Relaxed structures: P6/mmm TiB2(10-11) on P-6m2 NbN(10-10)

6 cells of TiB2(10-11) on 9 of NbN(10-10), with [11-2-3] along [1-210]; the film is strained by +1.6% and −0.5% in the plane and +0.1% along its normal. The learned potential PET-MAD placed the film on the substrate, for up to three pairs of terminations. DFT then relaxed up to 6 Å on each side of the interface, with the rest of the substrate held and the rest of the film rigid, and the same atoms of each slab alone.

The interface (72 B, 45 N, 45 Nb and 36 Ti atoms), relaxed in r2SCAN+rVV10:
198
Lattice="0 8.8442 0 -8.6183 -2.9481 0 0 0 38.4" pbc="T T F"
Nb -5.746 -0.002 7.598
Nb -2.873 -0.002 7.598
Nb -5.746 2.947 7.598
Nb -2.873 2.946 7.598
Nb 0 2.946 7.598
Nb -5.746 5.895 7.598
Nb -2.873 5.895 7.598
Nb 0 5.895 7.598
Nb 0 8.843 7.598
N -7.184 -1.477 8.44
N -7.184 1.471 8.44
N -4.311 1.471 8.44
N -1.439 1.471 8.44
N -7.184 4.419 8.44
N -4.311 4.419 8.44
N -1.439 4.419 8.44
N -4.311 7.367 8.44
N -1.439 7.367 8.44
Nb -5.747 -1.475 10.124
Nb -5.747 1.473 10.124
Nb -2.874 1.473 10.124
Nb -0.001 1.473 10.124
Nb -5.747 4.421 10.124
Nb -2.874 4.421 10.124
Nb -0.001 4.421 10.124
Nb -2.874 7.369 10.124
Nb -0.001 7.369 10.124
N -7.185 -0.001 10.985
N -4.312 -0.001 10.985
N -1.439 -0.001 10.985
N -7.185 2.947 10.985
N -4.312 2.947 10.985
N -1.439 2.947 10.985
N -7.185 5.895 10.985
N -4.312 5.895 10.985
N -1.439 5.895 10.985
Nb -5.745 0 12.688
Nb -2.873 0 12.688
Nb 0 0 12.688
Nb -5.745 2.948 12.688
Nb -2.873 2.948 12.688
Nb 0 2.948 12.688
Nb -5.745 5.896 12.688
Nb -2.873 5.896 12.688
Nb 0 5.896 12.688
N -7.182 -1.474 13.54
N -4.309 -1.474 13.54
N -7.182 1.474 13.54
N -4.309 1.474 13.54
N -1.436 1.474 13.54
N -7.182 4.422 13.54
N -4.309 4.422 13.54
N -1.436 4.422 13.54
N -1.436 7.37 13.54
Nb -8.617 -1.472 15.226
Nb -5.74 -1.48 15.243
Nb -5.749 1.476 15.243
Nb -2.879 1.476 15.237
Nb -5.747 4.426 15.246
Nb -2.872 4.417 15.241
Nb 0 4.425 15.232
Nb -2.874 7.366 15.238
Nb -0.003 7.375 15.234
N -7.169 -0.01 16.084
N -4.319 -0.001 16.103
N -1.454 0.013 16.059
N -4.322 2.947 16.111
N -1.436 2.942 16.061
N -7.196 2.962 16.092
N -7.176 5.902 16.1
N -4.295 5.878 16.091
N -1.431 5.893 16.095
Nb -0.025 0.019 17.746
Nb -8.611 0.012 17.757
Nb -5.755 -0.026 17.8
Nb -2.884 -0.016 17.781
Nb -5.779 2.944 17.78
Nb -2.876 2.945 17.796
Nb -5.728 5.89 17.815
Nb -2.834 5.898 17.808
Nb -0.012 5.889 17.812
N -7.143 1.507 18.408
N -1.417 4.338 18.441
N -4.263 7.33 18.424
N -1.394 7.471 18.392
N -1.5 1.467 18.468
N -7.236 -1.461 18.633
N -4.356 4.369 18.604
N -7.257 4.459 18.577
N -4.408 1.43 18.662
B -7.65 -0.647 19.969
B -1.827 1.462 19.965
B -7.587 3.943 20.017
B -4.787 4.881 20.007
B -4.698 0.627 20.05
B -1.999 5.954 20.266
Ti -6.914 1.682 20.419
Ti -1.172 3.729 20.428
Ti -6.904 6.11 20.438
Ti -3.987 7.136 20.416
Ti -4.011 2.749 20.468
Ti -1.153 8.049 20.473
B -6.011 -0.414 20.705
B -3.108 0.454 20.705
B -0.303 5.9 20.678
B -0.297 1.448 20.814
B -6.028 3.875 20.781
B -3.187 4.952 20.849
B -8.534 -2.538 22.131
B -5.647 -1.528 22.06
B -2.782 -0.549 22.113
B -8.53 1.896 22.08
B -5.663 2.874 22.13
B -2.789 3.859 22.137
Ti -7.71 -0.334 22.416
Ti -4.841 0.665 22.416
Ti -1.959 1.635 22.41
Ti -7.721 4.087 22.414
Ti -4.849 5.07 22.436
Ti -1.976 6.061 22.488
B -6.916 1.868 22.79
B -4.036 2.845 22.793
B -1.163 3.845 22.79
B -6.902 6.294 22.767
B -4.042 7.29 22.789
B -1.163 8.25 22.804
B -6.527 0.826 24.138
B -3.652 1.809 24.142
B -0.776 2.791 24.134
B -6.522 5.253 24.132
B -3.66 6.239 24.146
B -0.779 7.223 24.158
Ti -8.583 -2.378 24.471
Ti -5.713 -1.391 24.466
Ti -2.84 -0.41 24.484
Ti -8.582 2.043 24.474
Ti -5.718 3.026 24.478
Ti -2.843 4.006 24.485
B -7.775 -0.182 24.814
B -4.903 0.801 24.814
B -2.03 1.783 24.814
B -7.775 4.24 24.814
B -4.903 5.223 24.814
B -2.03 6.205 24.814
B -7.394 -1.227 26.169
B -4.521 -0.244 26.169
B -1.648 0.739 26.169
B -7.394 3.195 26.169
B -4.521 4.178 26.169
B -1.648 5.161 26.169
Ti -6.58 0.969 26.508
Ti -3.707 1.951 26.508
Ti -0.834 2.934 26.508
Ti -6.58 5.391 26.508
Ti -3.707 6.374 26.508
Ti -0.834 7.356 26.508
B -5.766 -1.262 26.829
B -2.894 -0.28 26.829
B -0.021 0.703 26.829
B -5.766 3.16 26.829
B -2.894 4.142 26.829
B -0.021 5.125 26.829
B -8.261 1.144 28.203
B -5.389 2.127 28.203
B -2.516 3.109 28.203
B -8.261 5.566 28.203
B -5.389 6.549 28.203
B -2.516 7.531 28.203
Ti -7.448 -1.085 28.507
Ti -4.575 -0.103 28.507
Ti -1.703 0.88 28.507
Ti -7.448 3.337 28.507
Ti -4.575 4.32 28.507
Ti -1.703 5.302 28.507
B -6.633 1.105 28.873
B -3.76 2.087 28.873
B -0.887 3.07 28.873
B -6.633 5.527 28.873
B -3.76 6.51 28.873
B -0.887 7.492 28.873
B -6.254 0.076 30.348
B -3.381 1.059 30.348
B -0.508 2.042 30.348
B -6.254 4.498 30.348
B -3.381 5.481 30.348
B -0.508 6.463 30.348
Ti -8.33 1.323 30.508
Ti -5.457 2.305 30.508
Ti -2.584 3.288 30.508
Ti -8.33 5.745 30.508
Ti -5.457 6.727 30.508
Ti -2.584 7.71 30.508
B -7.478 -1.009 30.808
B -4.605 -0.027 30.808
B -1.732 0.956 30.808
B -7.478 3.413 30.808
B -4.605 4.396 30.808
B -1.732 5.378 30.808

The strained slab of P6/mmm TiB2(10-11) alone (72 B and 36 Ti atoms), relaxed in r2SCAN+rVV10:
108
Lattice="0 8.8442 0 -8.6183 -2.9481 0 0 0 24" pbc="T T F"
B -7.704 -0.381 6.682
B -4.832 0.602 6.682
B -1.959 1.584 6.682
B -7.704 4.041 6.682
B -4.832 5.024 6.682
B -1.959 6.006 6.682
Ti -6.845 1.687 6.961
Ti -3.972 2.669 6.961
Ti -1.099 3.652 6.961
Ti -6.845 6.109 6.961
Ti -3.972 7.091 6.961
Ti -1.099 8.074 6.961
B -6.049 -0.495 7.149
B -3.176 0.488 7.149
B -0.303 1.471 7.149
B -6.049 3.927 7.149
B -3.176 4.91 7.149
B -0.303 5.893 7.149
B -8.533 -2.536 8.585
B -5.661 -1.553 8.585
B -2.788 -0.57 8.585
B -8.533 1.886 8.585
B -5.661 2.869 8.585
B -2.788 3.852 8.585
Ti -7.723 -0.345 8.981
Ti -4.85 0.637 8.981
Ti -1.977 1.62 8.981
Ti -7.723 4.077 8.981
Ti -4.85 5.059 8.981
Ti -1.977 6.042 8.981
B -6.907 1.852 9.277
B -4.035 2.834 9.277
B -1.162 3.817 9.277
B -6.907 6.274 9.277
B -4.035 7.256 9.277
B -1.162 8.239 9.277
B -6.531 0.818 10.654
B -3.659 1.801 10.654
B -0.786 2.784 10.654
B -6.531 5.24 10.654
B -3.659 6.223 10.654
B -0.786 7.206 10.654
Ti -8.588 -2.398 10.979
Ti -5.715 -1.416 10.979
Ti -2.842 -0.433 10.979
Ti -8.588 2.024 10.979
Ti -5.715 3.007 10.979
Ti -2.842 3.989 10.979
B -7.778 -0.198 11.322
B -4.905 0.785 11.322
B -2.032 1.768 11.322
B -7.778 4.224 11.322
B -4.905 5.207 11.322
B -2.032 6.19 11.322
B -7.396 -1.242 12.677
B -4.523 -0.26 12.677
B -1.651 0.723 12.677
B -7.396 3.18 12.677
B -4.523 4.162 12.677
B -1.651 5.145 12.677
Ti -6.583 0.953 13.016
Ti -3.71 1.936 13.016
Ti -0.837 2.919 13.016
Ti -6.583 5.375 13.016
Ti -3.71 6.358 13.016
Ti -0.837 7.341 13.016
B -5.769 -1.278 13.337
B -2.896 -0.295 13.337
B -0.023 0.687 13.337
B -5.769 3.144 13.337
B -2.896 4.127 13.337
B -0.023 5.109 13.337
B -8.264 1.128 14.711
B -5.391 2.111 14.711
B -2.518 3.094 14.711
B -8.264 5.55 14.711
B -5.391 6.533 14.711
B -2.518 7.516 14.711
Ti -7.451 -1.101 15.015
Ti -4.578 -0.118 15.015
Ti -1.705 0.865 15.015
Ti -7.451 3.321 15.015
Ti -4.578 4.304 15.015
Ti -1.705 5.287 15.015
B -6.635 1.089 15.381
B -3.762 2.072 15.381
B -0.89 3.054 15.381
B -6.635 5.511 15.381
B -3.762 6.494 15.381
B -0.89 7.477 15.381
B -6.256 0.061 16.856
B -3.384 1.043 16.856
B -0.511 2.026 16.856
B -6.256 4.483 16.856
B -3.384 5.465 16.856
B -0.511 6.448 16.856
Ti -8.332 1.307 17.016
Ti -5.459 2.29 17.016
Ti -2.587 3.272 17.016
Ti -8.332 5.729 17.016
Ti -5.459 6.712 17.016
Ti -2.587 7.695 17.016
B -7.481 -1.025 17.316
B -4.608 -0.042 17.316
B -1.735 0.94 17.316
B -7.481 3.397 17.316
B -4.608 4.38 17.316
B -1.735 5.363 17.316
